Relaxed structures from a DFT study of these cases:
- the reaction Ga(CO)* + CO(g) → Ga(CO)2* at a top Ga atom (originally bonded to 3 F and 2 O) on fluorinated β-Ga2O3(010), with 11.6 F per nm²
- the reaction Ga(CO)2* + 3 F* → Ga vacancy + GaF3(CO)2(g) at a top Ga atom (originally bonded to 3 F and 2 O) on fluorinated β-Ga2O3(010), with 11.6 F per nm²
- the reaction Ga* + 3 F* → Ga vacancy + GaF3(g) at a top Ga atom (originally bonded to 3 F and 2 O) on fluorinated β-Ga2O3(010), with 11.6 F per nm²
- the reaction Ga* + 3 F* + 2 CO(g) → Ga vacancy + GaF3(CO)2(g) at a top Ga atom (originally bonded to 3 F and 2 O) on fluorinated β-Ga2O3(010), with 11.6 F per nm²
- the vacancy left by removing a top Ga atom (originally bonded to 3 F and 2 O) and 3 F on fluorinated β-Ga2O3(010), with 11.6 F per nm²
- a top Ga atom (originally bonded to 3 F and 2 O) carrying 1 CO on fluorinated β-Ga2O3(010), with 11.6 F per nm²
- a top Ga atom (originally bonded to 3 F and 2 O) carrying 2 CO on fluorinated β-Ga2O3(010), with 11.6 F per nm²

They can include metastable forms and reference structures, such as a clean host or a free molecule. Learned potentials proposed many of the starting structures, and made any amorphous part.

A slab (2 C, 32 F, 48 Ga and 58 O atoms), relaxed in r2SCAN+rVV10 with the first 48 atoms held:
140
Lattice="11.595 0 0 -2.9132 11.8541 0 0 0 30" pbc="T T F"
F 0.421 1.846 6.002
F 6.207 1.847 6.006
F 2.45 10.017 6.001
F 8.243 10.016 6
F 1.438 5.93 6.186
F 7.235 5.929 6.186
F 4.337 5.929 6.371
F 10.134 5.93 6.371
Ga 0.072 5.023 7.224
Ga 5.868 5.022 7.224
Ga 2.802 6.839 7.224
Ga 8.6 6.838 7.224
F 1.545 0.019 7.572
F 7.342 0.02 7.572
Ga 1.18 1.976 7.566
Ga 6.975 1.976 7.567
O 1.456 3.825 7.609
F 4.438 3.794 7.647
O 7.253 3.825 7.608
F 10.237 3.793 7.646
O 1.418 8.035 7.608
O 7.216 8.034 7.609
F -1.565 8.067 7.646
F 4.232 8.066 7.645
Ga 1.692 9.885 7.566
Ga 7.489 9.884 7.566
F 1.327 11.842 7.574
F 7.126 11.844 7.573
O 0.003 5.939 8.832
O 2.871 5.923 8.832
O 5.801 5.938 8.832
O 8.669 5.922 8.832
O 2.711 2.022 8.922
O 8.508 2.022 8.923
Ga 2.882 4.02 8.894
Ga 8.68 4.019 8.893
Ga -0.009 7.841 8.893
Ga 5.79 7.84 8.894
O 0.161 9.838 8.921
O 5.959 9.839 8.92
Ga 4.268 1.071 9.055
Ga 10.066 1.071 9.054
O 0.104 1.823 9.086
O 5.9 1.823 9.087
O 2.77 10.037 9.085
O 8.567 10.038 9.085
Ga -1.396 10.79 9.053
Ga 4.402 10.79 9.053
Ga 5.763 4.846 10.318
Ga -0.037 4.853 10.323
Ga 2.909 7.013 10.322
Ga 8.709 7.007 10.323
O 4.156 3.97 10.374
O 9.955 3.968 10.372
O -1.284 7.895 10.374
O 4.515 7.89 10.375
O 7.328 3.836 10.478
O 1.539 3.858 10.464
O 1.342 8.024 10.477
O 7.132 8.002 10.461
O 4.264 0.077 10.609
O 10.064 0.051 10.577
Ga 7.129 1.845 10.579
Ga 1.345 1.863 10.552
Ga 1.538 10.019 10.57
Ga 7.326 9.995 10.551
O -1.392 11.806 10.577
O 4.409 11.789 10.598
Ga 2.981 4.084 11.885
Ga 8.782 4.055 11.89
O 0.065 5.89 11.856
O 5.855 5.859 11.864
O 2.816 6.001 11.872
O 8.611 5.972 11.857
Ga -0.108 7.804 11.89
Ga 5.695 7.774 11.889
O 2.784 2.088 11.981
O 8.585 2.078 11.983
O 0.089 9.785 11.99
O 5.889 9.768 11.982
Ga 10.157 1.079 12.109
O 5.975 1.919 12.122
O 0.158 1.983 12.058
O 2.696 9.941 12.099
O 8.516 9.867 12.054
Ga -1.488 10.775 12.106
Ga 4.349 1.074 12.184
Ga 4.322 10.781 12.159
O 4.229 4.083 13.369
O 10.012 4.122 13.37
Ga 5.858 4.844 13.391
Ga 0.043 4.885 13.391
Ga 2.815 7.027 13.397
Ga 8.631 6.981 13.39
O -1.336 7.746 13.376
O 4.451 7.765 13.367
Ga 1.43 1.914 13.526
O 1.606 3.942 13.493
O 7.061 7.907 13.489
Ga 7.248 9.93 13.524
O 1.429 0.008 13.585
Ga 7.238 1.862 13.608
O 7.394 3.877 13.561
O 1.269 7.986 13.557
Ga 1.445 9.998 13.592
O 7.242 11.84 13.585
O 4.276 0.041 13.715
O 4.415 11.82 13.677
O 2.797 2.145 14.833
O 8.688 2.094 14.844
F -0.085 2.184 14.794
Ga 3.094 3.982 14.843
F 8.774 9.646 14.78
F 2.985 9.825 14.825
F 5.729 1.928 14.919
Ga 8.931 3.944 14.885
F 2.791 5.927 14.873
F 5.877 5.917 14.885
F 8.575 5.913 14.878
F 0.099 5.954 14.877
Ga -0.251 7.93 14.887
Ga 5.553 7.863 14.872
O 5.911 9.687 14.859
O -0.007 9.795 14.87
Ga 10.122 0.939 15.185
Ga -1.479 10.926 15.187
Ga 4.645 10.921 15.305
Ga 4.086 0.929 15.384
F 8.642 11.83 16.027
F 2.427 0.125 16.344
F 6.123 11.809 16.287
F 3.849 4.1 16.433
F 4.745 7.762 16.418
F 9.674 4.102 16.456
F -0.944 7.78 16.48
C 1.65 11.059 16.63
F 3.704 11.644 16.624
C 4.513 1.956 17.317
O 1.591 10.28 17.44
O 4.822 2.284 18.341

A molecule (2 C, 3 F, 1 Ga and 2 O atoms), relaxed in r2SCAN+rVV10:
8
pbc="F F F"
Ga -0.004 0.001 0.002
F 0.717 -1.038 -1.205
F -1.728 -0.053 0.285
F 0.999 1.095 0.927
C -0.315 1.654 -1.609
O -0.459 2.448 -2.384
C 0.316 -1.654 1.608
O 0.474 -2.453 2.376
